Relaxed structures from a DFT study of the aqueous equilibrium C6H9NO6 ⇌ C6H8NO6⁻ + H⁺; ligand, in any protonation state: nitrilotriacetate

They can include metastable forms and fragments. Learned potentials proposed many of the starting structures.

A dissolved species with 12 outer waters (6 C, 33 H, 1 N and 18 O atoms, singlet), relaxed in B3LYP-D4 in a continuum of water:
58
pbc="F F F"
N -0.545 0.168 2.168
C -1.919 0.624 2.537
C -2.694 0.963 1.275
O -3.987 0.994 1.461
O -2.121 1.207 0.225
C -0.502 -1.296 1.847
C 0.745 -1.657 1.034
O 1.421 -0.697 0.566
O 0.978 -2.875 0.874
C 0.494 0.565 3.167
C 1.04 1.937 2.822
O 2.051 2.287 3.567
O 0.567 2.609 1.914
H -1.845 1.54 3.139
H -2.415 -0.149 3.135
H -0.546 -1.859 2.788
H -1.388 -1.54 1.247
H 1.317 -0.157 3.148
H 0.057 0.559 4.175
H -4.49 1.231 0.587
H -0.312 0.667 1.287
H 2.499 3.15 3.207
O -4.173 0.026 -2.658
H -3.954 0.543 -3.448
H -3.32 -0.41 -2.384
O 3.642 3.416 0.031
H 4.069 4.047 -0.567
H 2.76 3.225 -0.378
O -1.2 -3.728 -2.415
H -1.109 -4.107 -1.51
H -0.286 -3.697 -2.783
O -5.23 1.544 -0.705
H -4.85 0.985 -1.441
H -6.168 1.305 -0.651
O 1.095 2.929 -0.853
H 0.774 2.818 0.062
H 0.892 2.067 -1.285
O 3.214 4.323 2.553
H 4.076 4.494 2.963
H 3.412 4.038 1.619
O 0.438 0.382 -1.783
H 0.752 0.021 -0.924
H 1.061 -0.012 -2.434
O 2.343 -1.023 -3.247
H 2.936 -1.057 -2.449
H 2.883 -0.661 -3.966
O 3.66 -1.168 -0.888
H 4.251 -0.422 -0.706
H 2.867 -1.018 -0.308
O -0.958 -4.671 0.206
H -0.299 -4.022 0.556
H -1.772 -4.494 0.702
O -1.919 -1.157 -1.808
H -1.652 -2.071 -2.078
H -1.1 -0.613 -1.843
O 1.356 -3.587 -3.479
H 1.722 -2.669 -3.46
H 1.381 -3.849 -4.412

A dissolved species with 12 outer waters (6 C, 33 H, 1 N and 18 O atoms, singlet), relaxed in B3LYP-D4 in a continuum of water:
58
pbc="F F F"
N -1.11 -0.885 1.936
C -2.437 -0.231 2.117
C -3.161 -0.174 0.785
O -4.395 0.229 0.89
O -2.59 -0.464 -0.258
C -1.194 -2.379 1.81
C -0.133 -2.877 0.817
O 0.638 -2.01 0.338
O -0.153 -4.105 0.556
C -0.098 -0.437 2.937
C 0.568 0.838 2.454
O 1.447 1.302 3.298
O 0.301 1.333 1.366
H -2.289 0.798 2.471
H -3.017 -0.779 2.871
H -1.064 -2.832 2.802
H -2.188 -2.646 1.434
H 0.674 -1.21 3.041
H -0.577 -0.293 3.914
H -4.875 0.312 -0.025
H -0.742 -0.569 1.017
H 1.966 2.105 2.913
O 1.473 1.294 -1.223
H 1.012 1.211 -0.366
H 1.71 0.363 -1.482
O -0.08 -4.57 -2.159
H 0.727 -5.06 -2.379
H -0.028 -4.423 -1.183
O 2.893 3.208 2.385
H 3.046 3.139 1.393
H 2.591 4.113 2.56
O 5.797 1.494 0.46
H 5.693 0.535 0.369
H 5.721 1.67 1.429
O -5.733 0.457 -1.266
H -6.155 1.331 -1.287
H -5.276 0.36 -2.146
O -0.392 1.929 -3.119
H -0.861 2.726 -2.832
H 0.287 1.761 -2.416
O 5.419 2.248 3.093
H 5.308 1.526 3.729
H 4.517 2.625 2.973
O 2.021 -1.283 -1.889
H 1.612 -1.675 -1.083
H 1.392 -1.547 -2.604
O -4.536 0.117 -3.663
H -4.602 0.908 -4.22
H -3.565 -0.01 -3.505
O 0.062 -2.188 -3.625
H -0.687 -1.595 -3.388
H -0.071 -3.016 -3.109
O 3.481 2.892 -0.184
H 4.298 2.351 -0.066
H 2.823 2.295 -0.613
O -1.927 -0.322 -2.986
H -1.401 0.517 -3.049
H -2.139 -0.406 -2.036

A dissolved species with 12 outer waters (6 C, 33 H, 1 N and 18 O atoms, singlet), relaxed in B3LYP-D4 in a continuum of water:
58
pbc="F F F"
N -0.158 -0.928 2.314
C -1.443 -0.362 2.833
C -2.47 -0.423 1.717
O -3.56 0.263 1.951
O -2.248 -1.047 0.692
C -0.069 -2.423 2.41
C 0.623 -2.978 1.157
O 0.836 -2.157 0.221
O 0.892 -4.2 1.166
C 1.064 -0.255 2.847
C 1.271 1.088 2.166
O 2.472 1.564 2.316
O 0.375 1.636 1.535
H -1.292 0.678 3.139
H -1.773 -0.941 3.706
H 0.466 -2.701 3.327
H -1.085 -2.833 2.458
H 1.931 -0.896 2.65
H 0.966 -0.128 3.935
H -4.111 0.333 1.069
H -0.149 -0.772 1.286
H 2.618 2.418 1.707
O 1.745 2.799 -1.608
H 2.216 2.124 -2.151
H 0.852 2.417 -1.452
O 1.696 -5.521 -1.099
H 0.897 -5.871 -1.522
H 1.372 -5.057 -0.285
O -0.768 1.673 -0.991
H -0.77 0.746 -1.339
H -0.48 1.583 -0.061
O 1.382 -1.258 -3.621
H 1.292 -1.621 -4.515
H 1.805 -1.974 -3.07
O -3.27 2.795 -1.027
H -3.257 3.517 -0.381
H -2.357 2.41 -1.003
O 2.465 -2.925 -1.832
H 1.916 -2.609 -1.071
H 2.288 -3.891 -1.821
O 2.86 3.507 0.774
H 2.318 4.279 1.067
H 2.478 3.235 -0.104
O -4.732 0.6 -0.29
H -4.297 1.455 -0.541
H -4.342 -0.044 -0.931
O 3.023 0.93 -3.211
H 2.451 0.144 -3.39
H 3.824 0.565 -2.804
O -0.72 -0.923 -1.858
H -0.06 -1.034 -2.581
H -0.326 -1.389 -1.092
O 1.311 5.584 1.694
H 0.376 5.327 1.651
H 1.364 6.395 1.164
O -3.501 -1.065 -2.154
H -2.519 -1.032 -2.076
H -3.689 -0.807 -3.069

A dissolved species (6 C, 8 H, 1 N and 6 O atoms, charge -1, singlet), relaxed in B3LYP-D4 in a continuum of water:
21
pbc="F F F"
N 0.095 -0.007 0.376
C 1.529 0.003 0.147
C 2.027 -0.022 -1.309
O 1.204 -0.327 -2.234
O 3.229 0.256 -1.504
C -0.658 1.168 -0.007
C -0.969 2.075 1.183
O -0.506 1.636 2.346
O -1.591 3.119 1.095
C -0.628 -1.251 0.535
C -1.333 -1.853 -0.687
O -0.914 -1.545 -1.885
O -2.275 -2.626 -0.522
H 1.976 -0.866 0.653
H 1.972 0.896 0.618
H -0.116 1.781 -0.745
H -1.623 0.912 -0.473
H 0.065 -2.024 0.903
H -1.412 -1.144 1.302
H -0.045 0.782 2.141
H -0.028 -0.964 -1.934

A dissolved species (6 C, 8 H, 1 N and 6 O atoms, charge -1, singlet), relaxed in B3LYP-D4 in a continuum of water:
21
pbc="F F F"
N -0.046 -0.054 -0.256
C -0.535 1.36 -0.319
C -0.401 2.108 1.015
O -0.009 1.465 2.038
O -0.726 3.309 0.995
C -0.626 -0.899 -1.354
C -1.986 -1.458 -0.89
O -2.218 -1.384 0.346
O -2.711 -1.968 -1.774
C 1.453 -0.156 -0.149
C 1.911 -0.969 1.059
O 1.391 -0.641 2.221
O 2.745 -1.851 0.95
H 0.015 1.88 -1.114
H -1.599 1.337 -0.587
H 0.048 -1.748 -1.527
H -0.704 -0.308 -2.274
H 1.872 0.855 -0.053
H 1.846 -0.607 -1.064
H -0.513 -0.469 0.578
H 0.791 0.198 2.16

A dissolved species (6 C, 8 H, 1 N and 6 O atoms, charge -1, singlet), relaxed in B3LYP-D4 in a continuum of water:
21
pbc="F F F"
N -0.372 0.116 -0.127
C -0.964 -1.212 -0.035
C 0.048 -2.367 0.01
O -0.425 -3.525 0.039
O 1.292 -2.099 0.038
C -1.054 1.162 0.615
C -0.5 1.311 2.028
O 0.612 0.627 2.258
O -1.01 2.014 2.883
C 0.148 0.498 -1.436
C 1.636 0.841 -1.412
O 2.091 1.815 -2
O 2.417 0.02 -0.745
H -1.671 -1.412 -0.863
H -1.544 -1.279 0.898
H -0.905 2.138 0.128
H -2.144 1.007 0.691
H -0.394 1.355 -1.863
H 0.035 -0.341 -2.141
H 0.801 0.137 1.415
H 1.903 -0.808 -0.38

A dissolved species (6 C, 8 H, 1 N and 6 O atoms, charge -1, singlet), relaxed in B3LYP-D4 in a continuum of water:
21
pbc="F F F"
N -0.094 -0.106 0.544
C -1.398 0.594 0.287
C -1.846 0.865 -1.149
O -3.051 0.879 -1.372
O -0.972 1.114 -2.081
C 1.109 0.737 0.853
C 1.874 1.401 -0.295
O 2.971 1.893 0.022
O 1.377 1.427 -1.465
C 0.18 -1.325 -0.294
C 0.169 -2.555 0.639
O -0.122 -2.32 1.845
O 0.434 -3.659 0.12
H -1.37 1.557 0.818
H -2.177 -0.026 0.745
H 0.782 1.519 1.552
H 1.808 0.081 1.387
H 1.149 -1.231 -0.797
H -0.598 -1.445 -1.057
H -0.266 -0.599 1.461
H 0.038 1.198 -1.761

A dissolved species (6 C, 8 H, 1 N and 6 O atoms, charge -1, singlet), relaxed in B3LYP-D4 in a continuum of water:
21
pbc="F F F"
N 0.16 0.031 0.213
C 0.25 1.468 -0.196
C -0.517 1.779 -1.488
O -0.418 2.948 -1.906
O -1.214 0.86 -2.02
C 0.934 -0.89 -0.696
C 0.079 -2.02 -1.261
O -1.045 -1.667 -1.845
O 0.441 -3.183 -1.203
C 0.467 -0.164 1.67
C -0.831 0.02 2.479
O -0.706 0.142 3.718
O -1.901 -0.014 1.814
H -0.185 2.073 0.611
H 1.311 1.732 -0.298
H 1.325 -0.307 -1.54
H 1.78 -1.308 -0.142
H 0.816 -1.195 1.815
H 1.259 0.53 1.978
H -1.148 -0.642 -1.903
H -0.858 -0.194 0.199

A dissolved species (6 C, 8 H, 1 N and 6 O atoms, charge -1, singlet), relaxed in B3LYP-D4 in a continuum of water:
21
pbc="F F F"
N 0.018 0.65 -0.199
C -1.357 0.89 0.145
C -2.181 -0.294 0.662
O -3.402 -0.302 0.568
O -1.556 -1.291 1.259
C 1.07 1.037 0.71
C 1.598 -0.085 1.62
O 2.508 0.181 2.428
O 1.06 -1.243 1.488
C 0.33 0.317 -1.562
C 0.421 -1.166 -1.933
O 0.276 -1.536 -3.091
O 0.707 -2.043 -0.989
H -1.916 1.295 -0.714
H -1.417 1.646 0.948
H 0.728 1.852 1.37
H 1.936 1.428 0.149
H 1.314 0.737 -1.838
H -0.406 0.758 -2.254
H -0.553 -1.187 1.301
H 0.823 -1.643 -0.069

A dissolved species (6 C, 8 H, 1 N and 6 O atoms, charge -1, singlet), relaxed in B3LYP-D4 in a continuum of water:
21
pbc="F F F"
N -0.08 0.009 0.211
C -0.498 0.337 -1.178
C 0.648 0.148 -2.146
O 0.366 0.657 -3.337
O 1.68 -0.428 -1.869
C -1.252 -0.375 1.062
C -1.697 -1.823 0.788
O -2.798 -2.153 1.292
O -0.914 -2.549 0.125
C 0.758 1.079 0.841
C 1.729 0.476 1.872
O 1.886 -0.771 1.845
O 2.303 1.299 2.624
H -1.305 -0.343 -1.484
H -0.883 1.365 -1.209
H -0.943 -0.305 2.113
H -2.063 0.343 0.886
H 0.094 1.827 1.29
H 1.353 1.566 0.057
H 0.518 -0.839 0.178
H 1.097 0.479 -3.961

A dissolved species (6 C, 8 H, 1 N and 6 O atoms, charge -1, singlet), relaxed in B3LYP-D4 in a continuum of water:
21
pbc="F F F"
N 0.034 0.097 0.419
C 0.205 1.333 -0.414
C 1.625 1.52 -0.963
O 1.941 0.84 -2.035
O 2.403 2.3 -0.432
C -1.351 0.009 1.002
C -1.234 -0.258 2.516
O -2.298 -0.52 3.118
O -0.077 -0.16 3.006
C 0.486 -1.209 -0.18
C -0.188 -1.539 -1.529
O -0.991 -2.485 -1.572
O 0.151 -0.818 -2.526
H -0.522 1.3 -1.234
H -0.021 2.18 0.243
H -1.92 -0.779 0.495
H -1.863 0.968 0.85
H 1.575 -1.157 -0.304
H 0.255 -1.981 0.56
H 0.608 0.206 1.287
H 1.184 0.151 -2.306

A dissolved species (6 C, 8 H, 1 N and 6 O atoms, charge -1, singlet), relaxed in B3LYP-D4 in a continuum of water:
21
pbc="F F F"
N 0.173 0.331 0.048
C -0.146 0.899 -1.303
C 0.731 2.141 -1.558
O 0.714 2.595 -2.726
O 1.356 2.602 -0.567
C -1.011 -0.045 0.864
C -1.847 -1.155 0.267
O -2.84 -1.479 1.09
O -1.659 -1.68 -0.81
C 1.254 -0.71 0.026
C 2.057 -0.718 1.339
O 1.918 0.268 2.107
O 2.814 -1.706 1.503
H 0.003 0.137 -2.075
H -1.198 1.214 -1.315
H -0.668 -0.346 1.863
H -1.641 0.848 0.984
H 0.814 -1.689 -0.188
H 1.942 -0.452 -0.791
H 0.615 1.135 0.544
H -3.384 -2.189 0.697

A dissolved species with 12 outer waters (6 C, 32 H, 1 N and 18 O atoms, charge -1, singlet), relaxed in B3LYP-D4 in a continuum of water:
57
pbc="F F F"
N 1.062 2.414 -1.981
C -0.236 2.836 -2.438
C -1.369 1.807 -2.385
O -2.319 1.86 -3.151
O -1.327 0.873 -1.446
C 1.553 2.84 -0.694
C 1.34 1.831 0.441
O 1.712 2.131 1.595
O 0.781 0.722 0.132
C 1.966 1.851 -2.948
C 1.954 0.331 -3.117
O 2.337 -0.186 -4.163
O 1.569 -0.423 -2.112
H -0.196 3.192 -3.48
H -0.592 3.682 -1.824
H 1.067 3.78 -0.382
H 2.635 3.047 -0.74
H 3.008 2.098 -2.68
H 1.789 2.271 -3.951
H -0.504 0.905 -0.871
H 1.288 0.095 -1.298
O 1.191 0.602 3.879
H 1.387 1.162 3.092
H 0.482 1.081 4.368
O -0.858 1.903 5.222
H -0.745 1.893 6.184
H -1.704 1.415 5.057
O 0.575 -4.854 -0.51
H 0.422 -4.501 -1.427
H 1.502 -4.652 -0.312
O -3.83 -2.743 1.294
H -4.31 -2.669 0.455
H -2.919 -3.022 1.039
O -2.78 -0.258 2.107
H -1.822 -0.499 2.075
H -3.245 -1.081 1.836
O 2.12 -2.93 -4.398
H 2.237 -1.956 -4.291
H 2.927 -3.319 -4.027
O -0.069 -3.822 -2.939
H -0.617 -3.06 -2.638
H 0.693 -3.444 -3.436
O -3.188 0.58 4.642
H -3.307 -0.203 5.201
H -3.074 0.224 3.719
O -1.183 -3.128 0.714
H -0.515 -3.771 0.374
H -0.697 -2.461 1.25
O -0.107 -0.971 2.025
H 0.314 -0.595 2.834
H 0.243 -0.384 1.308
O 2.915 4.554 2.115
H 2.481 3.686 1.929
H 3.003 4.583 3.079
O -1.789 -1.985 -1.759
H -1.601 -2.31 -0.848
H -1.651 -1.022 -1.72

A dissolved species with 12 outer waters (6 C, 32 H, 1 N and 18 O atoms, charge -1, singlet), relaxed in B3LYP-D4 in a continuum of water:
57
pbc="F F F"
N -1.22 2.183 -0.875
C -2.515 2.731 -0.566
C -3.479 1.859 0.239
O -4.689 2.067 0.215
O -2.997 0.904 1.006
C -0.07 2.558 -0.09
C 0.348 1.538 0.973
O 1.374 1.775 1.65
O -0.38 0.495 1.109
C -1.031 1.574 -2.164
C -1.21 0.061 -2.257
O -1.429 -0.484 -3.333
O -1.085 -0.665 -1.163
H -3.052 3.014 -1.484
H -2.405 3.654 0.032
H -0.255 3.508 0.438
H 0.808 2.723 -0.736
H -0.005 1.758 -2.526
H -1.711 2.007 -2.915
H -1.998 0.822 0.979
H -0.845 -0.14 -0.34
O -5.791 4.069 -1.396
H -5.405 3.365 -0.828
H -6.737 4.06 -1.189
O -0.601 -3.098 -3.724
H -1.292 -3.712 -3.435
H -0.975 -2.202 -3.558
O 3.314 -0.227 1.158
H 2.745 0.523 1.433
H 3.825 -0.487 1.962
O 1.332 1.388 4.377
H 2.032 1.968 4.714
H 1.357 1.505 3.397
O 1.546 -3.234 -1.944
H 1.135 -3.544 -1.1
H 0.796 -3.205 -2.583
O 1.938 -1.311 4.501
H 1.725 -0.35 4.564
H 1.54 -1.568 3.637
O 1.034 -1.747 1.887
H 1.891 -1.411 1.545
H 0.428 -0.992 1.699
O 4.489 -0.999 3.538
H 4.939 -1.856 3.502
H 3.613 -1.183 3.967
O 2.507 1.365 -3.262
H 3.385 1.282 -3.661
H 2.456 0.624 -2.609
O 0.301 -3.965 0.422
H -0.62 -3.777 0.132
H 0.549 -3.183 0.973
O 2.264 -0.629 -1.428
H 2.021 -1.572 -1.601
H 2.691 -0.605 -0.549
O -2.232 -3.2 -0.535
H -2.444 -3.7 -1.338
H -1.911 -2.335 -0.858
